Relaxed surfaces of LiIr3O8 (Cmmm)

Miller indices refer to the conventional cell with roughly a = 6.4 Å, b = 6.3 Å, c = 6.2 Å. A slab's termination, or an adsorbate's site, needn't be the most stable one. Unless it was free, the lattice is the bulk crystal's, which may come from another functional.

A (100) slab (12 Ir, 4 Li and 32 O atoms), relaxed in r2SCAN:
48
Lattice="6.1999 0 0 0 6.2791 0 0 0 26.4222" pbc="T T F"
O 0 0 7.143
O 3.1 0 7.123
Ir 1.544 0 8.308
Ir 4.656 0 8.308
O 1.621 1.895 8.362
O 4.579 1.895 8.362
O 1.621 4.384 8.362
O 4.579 4.384 8.362
Li 0 3.14 8.522
Ir 3.1 3.14 8.517
O 0 0 9.507
O 3.1 0 9.583
O 0 3.14 10.445
O 3.1 3.14 10.424
Li 0 0 11.506
Ir 3.1 0 11.565
O 1.622 1.258 11.589
O 4.578 1.258 11.589
Ir 1.511 3.14 11.65
Ir 4.689 3.14 11.65
O 1.622 5.021 11.589
O 4.578 5.021 11.589
O 0 3.14 12.856
O 3.1 3.14 12.874
O 3.1 0 13.548
O 0 0 13.567
Ir 1.511 0 14.772
Ir 4.689 0 14.772
O 1.622 1.882 14.833
O 4.578 1.882 14.833
O 1.622 4.398 14.833
O 4.578 4.398 14.833
Li 0 3.14 14.916
Ir 3.1 3.14 14.857
O 0 0 15.977
O 3.1 0 15.998
O 3.1 3.14 16.839
O 0 3.14 16.915
Li 0 0 17.901
Ir 3.1 0 17.905
O 1.621 1.245 18.06
O 4.579 1.245 18.06
Ir 1.544 3.14 18.114
Ir 4.656 3.14 18.114
O 1.621 5.035 18.06
O 4.579 5.035 18.06
O 0 3.14 19.279
O 3.1 3.14 19.299
